Relaxed structures from a DFT study of interstitial W in In4AsP3 (P-43m)

They can include metastable forms and reference structures, such as a clean host or a free molecule. Learned potentials proposed many of the starting structures, and made any amorphous part.

A periodic cell (As6In24P18W, charge +1, net moment 3 μB), relaxed in HSE06:
49
Lattice="-5.9341 -5.9341 5.9341 -5.9341 5.9341 5.9341 -5.9341 0 -11.8683" pbc="T T T"
In -7.522 1.488 -7.436
P -8.679 -2.833 -6.092
As -5.865 0.085 -5.979
As -11.898 -5.889 -5.89
As -11.892 -0.007 -5.906
P -8.914 2.971 -5.934
In -7.428 -1.291 -4.462
In -10.355 1.509 -4.457
In -10.574 -4.287 -4.323
P -11.835 3 -3.06
P -2.963 -0.05 -2.966
P -12.044 -2.866 -2.898
P -8.928 0.042 -2.941
P -5.863 2.895 -2.941
In -13.297 1.522 -1.647
In -16.309 -1.459 -1.454
In -10.381 -1.509 -1.523
In -4.459 -1.524 -1.513
In -7.436 1.517 -1.485
In -10.39 4.421 -1.538
In -7.438 -4.454 -1.301
P -8.916 -2.917 0.031
As -11.892 0.047 0.037
As -5.94 -0.005 0.005
P -8.888 3.008 -0.021
In -10.291 -4.439 1.529
In -13.28 -1.661 1.506
In -7.437 -1.483 1.533
In -1.56 -1.488 1.493
In -10.271 1.508 1.488
In -4.439 1.509 1.527
In -7.413 4.406 1.529
W -13.846 1.661 1.65
P -11.951 2.888 2.884
P -5.988 -2.994 2.976
P -8.884 0.013 2.994
P -3.019 -0.033 2.986
P -5.914 2.977 3.005
P -14.59 -0.156 3.074
In -7.491 -4.443 4.444
In -10.358 -1.5 4.417
In -4.513 -1.528 4.429
In -7.427 1.522 4.446
P -8.939 -2.969 5.934
P -8.925 2.96 5.926
As -11.801 -0.019 6.003
In -7.547 -1.46 7.424
In -10.357 1.545 7.481
P -8.938 0.029 8.928

A periodic cell (As6In24P18W, charge +3, net moment 1 μB), relaxed in HSE06:
49
Lattice="-5.9341 -5.9341 5.9341 -5.9341 5.9341 5.9341 -5.9341 0 -11.8683" pbc="T T T"
In -7.533 1.485 -7.4
P -8.916 -3.038 -5.912
As -5.983 0.012 -5.905
P -8.937 2.99 -5.925
As -11.864 0.002 -5.85
In -10.694 -4.331 -4.379
In -10.348 1.529 -4.404
In -7.476 -1.413 -4.307
P -2.987 -0.033 -3.009
P -11.891 2.975 -2.987
P -8.931 0.061 -2.891
P -12.003 -2.877 -2.846
In -13.367 1.457 -1.602
In -10.389 -1.457 -1.481
In -4.39 -1.483 -1.479
In -7.359 1.537 -1.538
In -7.448 -4.289 -1.374
In -10.489 4.351 -1.41
P -8.747 3.076 -0.092
As -5.943 -0.021 -0.015
As -0.073 -0.011 -0.001
P -8.948 -2.884 0.054
As -11.819 0.204 0.189
In -10.357 -4.435 1.505
In -13.321 -1.592 1.452
In -7.385 -1.524 1.542
In -1.571 -1.511 1.508
In -9.931 1.532 1.496
In -4.432 1.507 1.501
In -7.361 4.482 1.51
W -13.707 1.506 1.561
P -11.872 2.706 2.706
P -11.815 -2.944 2.946
P -5.944 -3.035 2.985
P -14.836 0.032 2.951
P -8.753 -0.034 3.043
P -2.998 -0.02 2.981
P -5.912 2.982 2.965
In -7.519 -4.436 4.431
In -10.348 -1.463 4.41
In -4.576 -1.437 4.364
In -7.356 1.531 4.465
P -8.941 -2.958 5.925
As -11.848 0.055 5.905
P -8.908 2.939 5.91
In -7.517 -1.498 7.431
In -10.348 1.52 7.44
P -8.94 -0.008 8.905
In -10.384 -1.485 10.377

A periodic cell (As6In24P18W, charge +5, net moment 1 μB), relaxed in DD-RSH-CAM:
49
Lattice="-5.9341 -5.9341 5.9341 -5.9341 5.9341 5.9341 -5.9341 0 -11.8683" pbc="T T T"
In -7.542 1.5 -7.424
As -5.922 0.076 -5.964
As -11.871 -0.026 -5.868
P -8.971 2.974 -5.945
P -8.842 -3.058 -5.806
In -10.696 -4.391 -4.384
In -7.44 -1.276 -4.369
In -10.379 1.515 -4.435
P -2.969 -0.01 -3.002
P -11.869 3.01 -3.015
P -12.012 -2.887 -2.882
P -8.956 0.079 -2.897
In -13.361 1.471 -1.702
In -10.301 -1.586 -1.581
In -7.38 1.51 -1.501
In -4.284 -1.414 -1.393
In -10.491 4.284 -1.359
In -7.435 -4.338 -1.267
As -5.947 -0.03 -0.003
As -0.075 -0.013 -0.035
P -8.773 3.042 -0.037
P -8.964 -2.892 0.088
As -11.887 0.145 0.133
In -13.353 -1.698 1.468
In -1.567 -1.493 1.488
W -13.489 1.496 1.503
In -10.039 1.54 1.524
In -4.444 1.511 1.501
In -10.366 -4.427 1.552
In -7.404 -1.495 1.554
In -7.37 4.465 1.553
P -11.969 2.821 2.804
P -14.782 0.131 2.884
P -11.836 -2.956 2.995
P -5.957 -3.02 2.981
P -8.824 -0.015 3.036
P -2.981 -0.007 2.961
P -5.916 2.964 2.975
In -4.587 -1.393 4.297
In -7.517 -4.405 4.434
In -10.348 -1.48 4.428
In -4.463 4.447 4.425
In -7.368 1.515 4.453
P -8.949 -2.965 5.931
As -11.832 0.007 5.946
P -8.884 2.917 5.929
In -7.534 -1.493 7.415
In -10.367 1.544 7.442
P -8.967 -0.003 8.889

A periodic cell (As6In24P18W, charge +4, net moment 2 μB), relaxed in DD-RSH-CAM:
49
Lattice="-5.9341 -5.9341 5.9341 -5.9341 5.9341 5.9341 -5.9341 0 -11.8683" pbc="T T T"
In -7.513 1.507 -7.428
As -5.897 0.065 -5.981
As -11.863 -0.027 -5.889
P -8.951 2.975 -5.944
P -8.82 -3.056 -5.845
In -10.643 -4.355 -4.405
In -7.439 -1.299 -4.415
In -10.369 1.511 -4.445
P -2.981 -0.015 -2.996
P -11.859 3.008 -3.034
P -11.988 -2.881 -2.897
P -8.935 0.067 -2.921
P -5.922 2.969 -2.924
In -13.38 1.505 -1.708
In -10.314 -1.543 -1.567
In -7.404 1.505 -1.485
In -4.321 -1.441 -1.413
In -10.437 4.325 -1.437
In -7.487 -4.358 -1.248
As -5.949 -0.029 0.005
As -0.055 0.001 -0.029
P -8.822 3.019 -0.021
P -8.973 -2.87 0.105
As -11.901 0.109 0.06
In -13.325 -1.67 1.459
In -1.552 -1.484 1.486
In -10.123 1.514 1.519
In -4.443 1.504 1.513
In -7.396 4.443 1.548
In -10.379 -4.42 1.555
In -7.41 -1.484 1.572
W -13.448 1.492 1.56
P -14.807 0.125 2.934
P -11.959 2.862 2.866
P -5.953 -3.013 2.989
P -8.852 -0.007 3.037
P -2.972 -0.009 2.972
P -5.921 2.964 2.982
In -4.534 -1.437 4.336
In -7.512 -4.416 4.433
In -10.361 -1.487 4.439
In -7.385 1.515 4.453
P -8.946 -2.972 5.937
P -8.891 2.928 5.935
As -11.851 0.004 5.959
In -7.52 -1.492 7.41
In -10.373 1.535 7.446
P -8.959 -0.009 8.877
In -10.386 -1.488 10.36

A periodic cell (As6In24P18W, charge +3, net moment 3 μB), relaxed in DD-RSH-CAM:
49
Lattice="-5.9341 -5.9341 5.9341 -5.9341 5.9341 5.9341 -5.9341 0 -11.8683" pbc="T T T"
In -7.503 1.503 -7.448
As -5.93 0.059 -5.951
P -8.934 2.963 -5.959
P -8.838 -3.038 -5.919
As -11.88 -0.008 -5.888
In -10.602 -4.371 -4.388
In -7.472 -1.305 -4.38
In -10.365 1.525 -4.447
P -2.969 -0.02 -2.986
P -11.848 3.017 -3.024
P -11.954 -2.894 -2.901
P -8.953 0.072 -2.91
In -13.354 1.501 -1.674
In -10.369 -1.489 -1.502
In -7.409 1.522 -1.497
In -4.353 -1.434 -1.42
In -10.436 4.381 -1.442
In -7.488 -4.377 -1.29
As -5.96 -0.013 0.015
As -0.038 -0.004 -0.018
P -8.84 3.024 -0.032
P -8.96 -2.893 0.076
As -11.914 0.079 0.055
In -10.359 -4.43 1.544
In -13.345 -1.66 1.485
In -1.548 -1.499 1.484
In -10.173 1.504 1.483
In -4.438 1.505 1.515
In -7.403 4.43 1.539
In -7.417 -1.506 1.561
W -13.517 1.625 1.636
P -14.775 0.014 2.902
P -11.888 2.888 2.894
P -11.834 -2.978 2.996
P -5.941 -3.007 2.993
P -8.861 -0.004 3.006
P -2.977 -0.023 2.967
P -5.919 2.966 2.979
In -7.491 -4.423 4.435
In -10.355 -1.487 4.43
In -4.523 -1.445 4.376
In -7.403 1.515 4.436
P -8.937 -2.975 5.932
P -8.905 2.933 5.926
As -11.855 -0.002 5.953
In -7.503 -1.508 7.418
In -10.368 1.523 7.447
P -8.936 -0.008 8.88
In -10.372 -1.489 10.36

A periodic cell (As6In24P18W, charge +2, net moment 4 μB), relaxed in DD-RSH-CAM:
49
Lattice="-5.9341 -5.9341 5.9341 -5.9341 5.9341 5.9341 -5.9341 0 -11.8683" pbc="T T T"
P -8.831 -0.084 -8.896
In -10.309 -1.577 -7.467
In -7.408 1.468 -7.46
In -10.297 4.394 -7.319
P -8.884 -3.03 -5.954
As -5.928 -0.065 -5.968
P -8.865 2.881 -5.93
In -7.419 -1.565 -4.451
In -4.434 1.46 -4.484
In -10.305 -4.491 -4.44
In -13.178 -1.534 -4.405
In -10.326 1.429 -4.427
P -11.796 -3.047 -2.965
P -8.859 -0.059 -2.988
P -2.984 0.003 -2.977
P -11.859 2.893 -3.024
P -5.939 2.906 -3.031
In -4.433 -1.553 -1.579
In -10.383 4.38 -1.566
In -10.29 -1.567 -1.531
In -13.292 1.494 -1.469
In -7.431 1.484 -1.544
As -5.946 -0.069 -0.075
P -8.936 2.911 -0.076
P -8.869 -3.038 -0.016
As -11.84 -0.098 -0.039
In -10.367 1.462 1.446
In -7.588 4.41 1.436
In -13.368 -1.551 1.481
In -7.436 -1.547 1.457
In -4.399 1.26 1.491
P -5.947 2.942 2.837
P -5.928 -2.963 2.941
P -8.852 0.005 2.895
P -11.849 2.896 2.927
P -14.811 -0.069 2.95
In -10.359 -1.523 4.24
In -7.379 -4.47 4.361
In -13.368 1.463 4.383
In -7.457 1.461 4.442
P -8.954 -2.973 5.893
As -11.814 -0.092 5.93
As -5.874 -0.03 5.865
P -8.884 2.972 5.873
As -5.933 5.913 5.932
In -10.36 1.584 7.388
In -7.415 4.361 7.412
W -10.211 -1.698 7.557
P -8.892 -0.007 8.829

A periodic cell (As6In24P18W, charge +1, net moment 5 μB), relaxed in DD-RSH-CAM:
49
Lattice="-5.9341 -5.9341 5.9341 -5.9341 5.9341 5.9341 -5.9341 0 -11.8683" pbc="T T T"
In -7.461 1.5 -7.45
P -8.903 -2.975 -5.962
As -5.91 0.023 -5.966
P -8.915 2.953 -5.953
As -11.862 -0.018 -5.928
In -10.49 -4.417 -4.426
In -7.442 -1.382 -4.424
In -10.366 1.509 -4.444
P -11.913 -2.942 -2.954
P -2.957 -0.007 -2.981
P -11.856 2.977 -2.995
P -5.915 2.954 -2.961
P -8.915 0.04 -2.948
In -13.37 1.498 -1.599
In -10.329 -1.537 -1.544
In -4.377 -1.485 -1.473
In -7.416 1.509 -1.501
In -10.371 4.387 -1.49
In -7.444 -4.41 -1.384
P -8.919 -2.941 0.039
As -11.861 0 0
As -5.934 -0.012 0.001
P -8.865 2.976 -0.01
In -10.357 -4.437 1.518
In -13.373 -1.592 1.501
In -7.419 -1.51 1.526
In -10.259 1.5 1.509
In -4.426 1.506 1.5
In -7.423 4.42 1.522
W -13.45 1.615 1.6
P -5.93 -2.991 2.964
P -14.839 -0.01 2.959
P -8.871 -0.015 2.985
P -2.962 -0.004 2.951
P -11.828 2.97 2.969
P -5.924 2.955 2.969
In -7.454 -4.425 4.417
In -10.354 -1.508 4.417
In -4.449 -1.487 4.385
In -7.417 1.502 4.432
In -4.427 4.424 4.42
P -8.911 -2.976 5.921
As -11.85 -0.022 5.945
P -8.888 2.942 5.935
As -5.959 5.914 5.909
In -7.468 -1.51 7.418
In -10.357 1.505 7.437
In -7.452 4.421 7.432
P -8.916 -0.018 8.884

A periodic cell (As6In24P18W), relaxed in DD-RSH-CAM:
49
Lattice="-5.9341 -5.9341 5.9341 -5.9341 5.9341 5.9341 -5.9341 0 -11.8683" pbc="T T T"
P -8.741 -0.26 -8.805
In -10.374 -1.598 -7.376
In -7.376 1.407 -7.432
In -10.17 4.142 -7.422
P -8.864 -3.079 -5.965
As -11.932 -0.138 -5.867
As -5.887 -0.093 -5.927
P -8.838 2.758 -5.832
In -10.285 -4.569 -4.485
In -7.439 -1.588 -4.446
In -10.357 1.325 -4.376
In -13.279 -1.791 -4.226
P -3.014 0.104 -2.969
P -11.901 2.84 -3.044
P -5.971 2.948 -3.042
P -11.667 -3.146 -2.892
P -8.805 -0.065 -2.921
In -4.449 -1.462 -1.581
In -13.432 1.364 -1.616
In -10.438 4.359 -1.632
In -10.244 -1.574 -1.48
In -7.339 1.487 -1.463
P -8.974 2.934 -0.151
As -11.888 -0.089 -0.081
P -8.812 -3.014 0.02
As -5.778 0.058 0.076
In -10.423 1.534 1.382
In -7.715 4.498 1.391
In -10.378 -4.403 1.46
In -13.392 -1.558 1.468
In -7.414 -1.433 1.461
In -4.132 1.374 1.729
P -6.108 3.102 2.705
P -8.867 0.14 2.819
P -6.013 -2.903 2.979
P -14.809 -0.084 2.96
P -11.864 2.922 2.955
In -10.381 -1.391 4.127
In -13.331 1.42 4.427
In -7.332 1.487 4.383
In -7.41 -4.437 4.472
P -9.051 -2.805 5.697
P -8.87 3.002 5.762
As -5.823 5.812 5.821
As -11.799 -0.101 5.962
In -10.459 1.758 7.299
In -7.37 4.328 7.321
W -10.051 -1.862 7.669
P -9.112 0.134 8.639

A periodic cell (As6In24P18W, charge +6), relaxed in DD-RSH-CAM:
49
Lattice="-5.9341 -5.9341 5.9341 -5.9341 5.9341 5.9341 -5.9341 0 -11.8683" pbc="T T T"
In -7.516 1.489 -7.456
As -5.884 0.088 -5.991
P -8.952 2.954 -5.976
As -11.869 -0.042 -5.894
P -8.763 -3.093 -5.796
In -10.366 1.491 -4.476
In -10.656 -4.398 -4.416
In -7.441 -1.24 -4.426
In -4.424 1.493 -4.362
P -11.829 3.008 -3.056
P -2.945 -0.018 -3.002
P -11.983 -2.903 -2.916
P -8.946 0.076 -2.916
P -5.893 2.955 -2.917
In -13.38 1.517 -1.778
In -10.238 -1.648 -1.644
In -7.38 1.487 -1.492
In -4.222 -1.376 -1.342
In -10.504 4.242 -1.346
In -7.456 -4.39 -1.219
As -5.946 -0.04 0.003
P -8.792 3.007 -0.022
P -8.968 -2.902 0.099
As -11.95 0.098 0.081
In -13.371 -1.768 1.502
In -1.538 -1.492 1.467
W -13.362 1.483 1.492
In -10.082 1.514 1.519
In -4.431 1.501 1.492
In -7.407 -1.496 1.552
In -7.369 4.433 1.561
P -14.706 0.146 2.84
P -12.012 2.841 2.833
P -2.954 -0.02 2.941
P -5.953 -3.028 2.961
P -8.848 -0.018 3.025
P -5.898 2.946 2.969
In -4.599 -1.375 4.246
In -7.489 -4.41 4.428
In -10.335 -1.499 4.433
In -7.364 1.509 4.431
P -8.934 -2.984 5.921
P -8.86 2.902 5.93
As -5.97 5.91 5.876
As -11.819 -0.028 5.955
In -7.52 -1.507 7.392
In -10.364 1.539 7.428
P -8.957 -0.019 8.863
In -10.374 -1.503 10.338

A periodic cell (As6In24P18W, charge -1, net moment 1 μB), relaxed in DD-RSH-CAM:
49
Lattice="-5.9341 -5.9341 5.9341 -5.9341 5.9341 5.9341 -5.9341 0 -11.8683" pbc="T T T"
In -10.308 -1.627 -7.382
In -7.457 1.381 -7.435
P -8.629 -3.057 -6.126
P -8.908 2.912 -6.042
As -11.796 -5.817 -5.86
As -11.832 -0.065 -5.926
As -6.044 -0.115 -5.821
In -10.37 1.56 -4.492
In -4.429 1.378 -4.415
In -10.372 -4.224 -4.239
In -7.701 -1.45 -4.138
P -11.804 3.043 -3.068
P -2.937 -0.074 -2.955
P -5.841 2.897 -2.976
P -12.011 -2.902 -2.873
P -9.044 0.192 -2.82
In -13.31 1.458 -1.803
In -4.457 -1.617 -1.576
In -16.303 -1.449 -1.484
In -7.372 1.561 -1.485
In -10.377 4.511 -1.514
In -7.714 -4.166 -1.437
In -10.483 -1.419 -1.419
P -8.807 3.059 -0.076
As -5.922 -0.061 -0.031
As -11.997 0.144 0.115
P -9.05 -2.833 0.189
In -1.492 -1.468 1.448
In -10.051 1.434 1.405
In -13.347 -1.728 1.473
In -4.422 1.471 1.498
In -7.363 4.468 1.475
In -7.349 -1.55 1.578
W -13.626 1.794 1.811
P -11.646 2.761 2.768
P -14.664 -0.181 2.908
P -5.879 -3.049 2.972
P -8.777 -0.055 3.012
P -2.996 -0.073 2.952
P -5.897 2.98 2.957
In -7.444 -4.461 4.418
In -10.415 -1.438 4.4
In -7.37 1.506 4.439
As -11.972 0.128 5.816
P -8.963 -2.992 5.865
P -8.863 2.953 5.91
In -7.505 -1.566 7.368
In -10.364 1.477 7.358
P -8.943 -0.067 8.789

A periodic cell (As6In24P18W, charge +4), relaxed in DD-RSH-CAM:
49
Lattice="-5.9341 -5.9341 5.9341 -5.9341 5.9341 5.9341 -5.9341 0 -11.8683" pbc="T T T"
In -7.56 1.474 -7.388
As -5.985 0.015 -5.909
P -8.975 2.979 -5.924
P -8.945 -3.054 -5.818
As -11.837 -0.022 -5.831
In -10.77 -4.386 -4.358
In -10.359 1.526 -4.372
In -7.465 -1.387 -4.276
P -3 -0.029 -3.019
P -11.916 2.972 -2.965
P -12.046 -2.878 -2.836
P -8.949 0.063 -2.85
In -13.353 1.393 -1.59
In -10.4 -1.503 -1.489
In -4.374 -1.498 -1.487
In -7.328 1.533 -1.547
In -7.436 -4.256 -1.382
In -10.507 4.282 -1.347
P -8.674 3.108 -0.103
As -5.93 -0.038 -0.031
As -0.106 -0.027 -0.029
P -8.955 -2.877 0.06
As -11.772 0.282 0.276
In -13.343 -1.595 1.404
In -10.365 -4.43 1.501
In -7.368 -1.526 1.541
In -1.582 -1.52 1.503
W -13.655 1.495 1.508
In -4.438 1.509 1.487
In -9.807 1.575 1.519
In -7.329 4.528 1.523
P -11.861 2.69 2.665
P -11.828 -2.921 2.919
P -14.873 0.109 2.907
P -5.943 -3.053 2.984
P -2.997 -0.013 2.964
P -5.917 2.976 2.957
P -8.721 -0.045 3.06
In -4.588 -1.416 4.318
In -7.549 -4.428 4.422
In -10.363 -1.451 4.391
In -4.464 4.442 4.429
In -7.324 1.516 4.483
P -8.962 -2.95 5.91
As -11.84 0.08 5.886
P -8.893 2.926 5.901
In -7.538 -1.5 7.416
In -10.338 1.532 7.431
P -8.953 -0.012 8.902

A periodic cell (As6In24P18W, charge +2, net moment 2 μB), relaxed in DD-RSH-CAM:
49
Lattice="-5.9341 -5.9341 5.9341 -5.9341 5.9341 5.9341 -5.9341 0 -11.8683" pbc="T T T"
As -5.945 0.008 -11.822
P -8.752 -0.23 -8.826
In -7.398 1.446 -7.465
In -10.332 -1.653 -7.448
In -10.402 4.356 -7.283
P -8.866 -3.079 -5.958
As -5.915 -0.06 -5.955
As -11.744 0.006 -6.017
P -8.863 2.889 -5.957
In -7.413 -1.574 -4.45
In -13.13 -1.547 -4.496
In -10.298 -4.476 -4.405
In -10.254 1.427 -4.409
P -11.805 -3.026 -2.963
P -8.81 -0.058 -2.952
P -3.086 0.062 -2.958
P -11.86 2.832 -3.035
P -5.972 2.945 -3.023
In -10.413 4.369 -1.581
In -10.28 -1.558 -1.526
In -4.458 -1.537 -1.527
In -13.32 1.417 -1.512
In -7.373 1.482 -1.478
P -8.936 2.943 -0.096
P -8.851 -3.025 -0.019
As -11.845 -0.099 -0.034
As -5.839 0.014 0.049
In -10.404 -4.403 1.447
In -7.402 -1.534 1.446
In -10.396 1.535 1.411
In -13.399 -1.537 1.476
In -7.698 4.5 1.457
In -4.211 1.287 1.669
P -8.861 0.059 2.793
P -5.958 -3.008 2.948
P -6.093 3.153 2.903
P -14.828 -0.072 2.966
P -11.866 2.906 2.961
In -10.369 -1.421 4.146
In -7.428 -4.509 4.382
In -13.357 1.429 4.413
In -7.425 1.416 4.365
P -8.864 -2.755 5.712
P -8.869 2.918 5.827
As -11.815 -0.139 5.955
In -10.381 1.565 7.358
In -7.396 4.283 7.373
W -10.173 -1.942 7.54
P -9.003 -0.144 8.744

A periodic cell (As6In24P18W, charge +2), relaxed in DD-RSH-CAM:
49
Lattice="-5.9341 -5.9341 5.9341 -5.9341 5.9341 5.9341 -5.9341 0 -11.8683" pbc="T T T"
As -5.953 -0.011 -11.824
P -8.783 -0.18 -8.847
In -10.319 -1.645 -7.464
In -7.391 1.419 -7.439
In -10.446 4.299 -7.287
As -11.775 -0.043 -6.011
P -8.908 2.836 -5.957
P -8.864 -3.059 -5.937
As -5.911 -0.098 -5.942
In -13.144 -1.621 -4.486
In -10.289 -4.502 -4.41
In -7.407 -1.596 -4.406
In -10.276 1.364 -4.398
P -11.875 2.845 -3.08
P -6.021 2.939 -3.099
P -11.784 -3.067 -2.945
P -8.792 -0.063 -2.922
P -3.11 0.118 -2.893
In -10.445 4.368 -1.635
In -10.248 -1.594 -1.521
In -4.451 -1.529 -1.486
In -13.267 1.486 -1.471
In -7.346 1.497 -1.462
P -8.995 2.936 -0.153
P -8.801 -3.06 0.003
As -11.835 -0.125 -0.045
As -5.793 0.066 0.078
In -10.411 -4.417 1.443
In -13.447 -1.552 1.416
In -7.341 -1.525 1.442
In -10.385 1.513 1.392
In -7.869 4.522 1.443
In -4.196 1.443 1.683
P -6.122 3.25 2.741
P -8.783 0.108 2.762
P -5.933 -3.042 2.951
P -14.803 -0.085 2.967
P -11.829 2.871 2.998
In -10.355 -1.421 3.97
In -7.33 1.492 4.338
In -13.321 1.382 4.432
In -7.457 -4.425 4.475
P -9.027 -2.671 5.711
P -8.878 2.876 5.841
As -11.748 -0.363 6.002
In -10.43 1.481 7.314
In -7.449 4.299 7.37
W -10.108 -1.738 7.633
P -8.905 -0.117 8.863

A periodic cell (As6In24P18W, net moment 2 μB), relaxed in DD-RSH-CAM:
49
Lattice="-5.9341 -5.9341 5.9341 -5.9341 5.9341 5.9341 -5.9341 0 -11.8683" pbc="T T T"
In -7.417 1.445 -7.484
In -10.252 -1.598 -7.362
P -8.7 -3.196 -5.967
P -8.89 2.923 -6.04
As -6.062 -0.077 -5.858
As -11.809 -0.045 -5.932
In -10.362 1.573 -4.476
In -10.474 -4.404 -4.425
In -4.501 1.421 -4.394
In -7.649 -1.467 -4.195
P -11.899 -2.933 -2.958
P -2.986 -0.039 -2.966
P -11.795 3.059 -3.018
P -9.012 0.148 -2.863
In -13.33 1.462 -1.782
In -4.392 -1.573 -1.472
In -10.404 -1.477 -1.452
In -7.376 1.536 -1.511
In -7.625 -4.178 -1.366
In -10.356 4.468 -1.415
As -5.938 -0.048 -0.011
As -11.948 0.104 0.031
P -8.792 3.005 -0.049
P -9.026 -2.857 0.212
In -13.39 -1.624 1.446
In -10.124 1.455 1.426
In -1.485 -1.48 1.473
In -4.424 1.472 1.497
In -7.406 4.457 1.516
In -7.371 -1.513 1.61
W -13.446 1.682 1.926
P -11.597 3.009 2.72
P -14.921 -0.116 2.785
P -5.913 2.963 2.948
P -11.85 -2.958 2.956
P -5.86 -3.002 3.001
P -8.838 -0.026 3.023
P -2.968 -0.049 2.957
In -7.484 -4.419 4.366
In -10.419 -1.448 4.429
In -7.374 1.497 4.438
As -5.958 -5.908 5.862
P -8.952 -2.985 5.88
As -11.965 0.091 5.878
P -8.843 2.926 5.95
In -7.456 -1.56 7.358
In -10.373 1.484 7.393
P -8.923 -0.074 8.78
In -10.35 -1.496 10.334

A periodic cell (As6In24P18W, charge +1, net moment 1 μB), relaxed in DD-RSH-CAM:
49
Lattice="-5.9341 -5.9341 5.9341 -5.9341 5.9341 5.9341 -5.9341 0 -11.8683" pbc="T T T"
In -7.423 1.422 -7.459
In -10.279 -1.537 -7.357
P -8.75 -3.226 -6.001
P -8.902 2.919 -6.046
As -11.835 -0.034 -5.909
As -6.06 -0.088 -5.815
In -10.371 1.581 -4.478
In -10.516 -4.43 -4.449
In -4.484 1.43 -4.388
In -7.669 -1.443 -4.126
P -2.971 -0.037 -2.979
P -11.817 3.062 -3.026
P -11.888 -2.961 -2.932
P -9.042 0.178 -2.832
In -13.33 1.44 -1.79
In -4.41 -1.546 -1.508
In -7.368 1.555 -1.508
In -7.642 -4.12 -1.354
In -10.433 -1.456 -1.432
In -10.396 4.476 -1.428
P -8.791 3.043 -0.071
As -5.941 -0.048 -0.02
As -11.965 0.135 0.069
P -9.036 -2.823 0.226
In -13.373 -1.66 1.426
In -10.032 1.414 1.391
In -1.528 -1.502 1.462
In -4.421 1.471 1.487
In -7.386 4.473 1.498
In -7.322 -1.536 1.622
W -13.5 1.778 1.884
P -14.811 -0.075 2.797
P -11.564 2.791 2.804
P -5.907 2.967 2.93
P -11.834 -2.956 2.96
P -5.82 -3.022 3.023
P -8.79 -0.05 3.019
P -2.966 -0.047 2.957
In -7.48 -4.417 4.373
In -10.407 -1.432 4.424
In -7.368 1.512 4.427
As -11.975 0.117 5.846
P -8.954 -2.983 5.876
P -8.874 2.931 5.91
As -5.978 5.921 5.864
In -7.451 -1.593 7.373
In -10.365 1.478 7.375
P -8.914 -0.081 8.766
In -10.347 -1.495 10.318

A periodic cell (As6In24P18W, charge +1, net moment 3 μB), relaxed in DD-RSH-CAM:
49
Lattice="-5.9341 -5.9341 5.9341 -5.9341 5.9341 5.9341 -5.9341 0 -11.8683" pbc="T T T"
In -7.523 1.484 -7.438
P -8.688 -2.842 -6.084
As -5.865 0.086 -5.98
As -11.885 -5.878 -5.877
As -11.892 -0.009 -5.903
P -8.917 2.97 -5.937
In -7.429 -1.291 -4.459
In -10.353 1.508 -4.457
In -10.55 -4.275 -4.313
P -11.837 3 -3.064
P -2.961 -0.055 -2.963
P -12.043 -2.866 -2.898
P -8.929 0.042 -2.938
P -5.862 2.892 -2.94
In -13.298 1.521 -1.652
In -16.313 -1.456 -1.451
In -10.383 -1.507 -1.522
In -4.465 -1.531 -1.518
In -7.438 1.518 -1.483
In -10.396 4.427 -1.547
In -7.445 -4.451 -1.302
P -8.92 -2.913 0.033
As -11.89 0.048 0.038
As -5.938 -0.004 0.004
P -8.889 3.018 -0.027
In -10.286 -4.442 1.532
In -13.28 -1.666 1.504
In -7.437 -1.48 1.533
In -1.559 -1.484 1.492
In -10.267 1.516 1.487
In -4.438 1.505 1.531
In -7.41 4.407 1.528
W -13.82 1.647 1.635
P -11.955 2.89 2.887
P -5.996 -2.999 2.973
P -8.884 0.017 2.994
P -3.023 -0.041 2.992
P -5.913 2.977 3.007
P -14.599 -0.148 3.062
In -7.49 -4.448 4.448
In -10.359 -1.499 4.415
In -4.521 -1.541 4.434
In -7.425 1.522 4.449
P -8.941 -2.973 5.934
P -8.924 2.964 5.925
As -11.802 -0.018 5.998
In -7.55 -1.462 7.423
In -10.356 1.549 7.479
P -8.943 0.029 8.928

A periodic cell (As6In24P18W, charge +3, net moment 1 μB), relaxed in DD-RSH-CAM:
49
Lattice="-5.9341 -5.9341 5.9341 -5.9341 5.9341 5.9341 -5.9341 0 -11.8683" pbc="T T T"
In -7.54 1.475 -7.398
P -8.922 -3.033 -5.903
As -5.995 0.008 -5.895
P -8.947 2.99 -5.93
As -11.854 -0.002 -5.835
In -10.687 -4.342 -4.369
In -10.341 1.533 -4.391
In -7.489 -1.415 -4.291
P -3.002 -0.046 -3.01
P -11.898 2.978 -2.987
P -8.938 0.064 -2.868
P -12.009 -2.883 -2.841
In -13.368 1.456 -1.596
In -4.429 -1.521 -1.513
In -10.42 -1.445 -1.463
In -7.343 1.542 -1.544
In -7.46 -4.271 -1.385
In -10.495 4.367 -1.419
P -8.725 3.105 -0.117
As -5.939 -0.032 -0.025
As -0.081 -0.008 0.001
P -8.954 -2.87 0.056
As -11.809 0.237 0.227
In -10.352 -4.439 1.496
In -13.334 -1.594 1.451
In -7.37 -1.535 1.547
In -1.58 -1.511 1.505
W -13.687 1.508 1.55
In -9.864 1.547 1.485
In -4.431 1.498 1.498
In -7.35 4.501 1.509
P -11.852 2.688 2.68
P -11.805 -2.938 2.933
P -5.942 -3.057 2.99
P -14.831 0.035 2.953
P -8.733 -0.039 3.048
P -3.009 -0.029 2.987
P -5.914 2.978 2.959
In -7.539 -4.446 4.431
In -4.579 -1.456 4.377
In -10.358 -1.449 4.404
In -4.462 4.45 4.44
In -7.344 1.528 4.477
P -8.953 -2.956 5.919
As -11.85 0.078 5.897
P -8.91 2.944 5.897
In -7.52 -1.508 7.43
In -10.331 1.521 7.438
P -8.938 -0.013 8.91
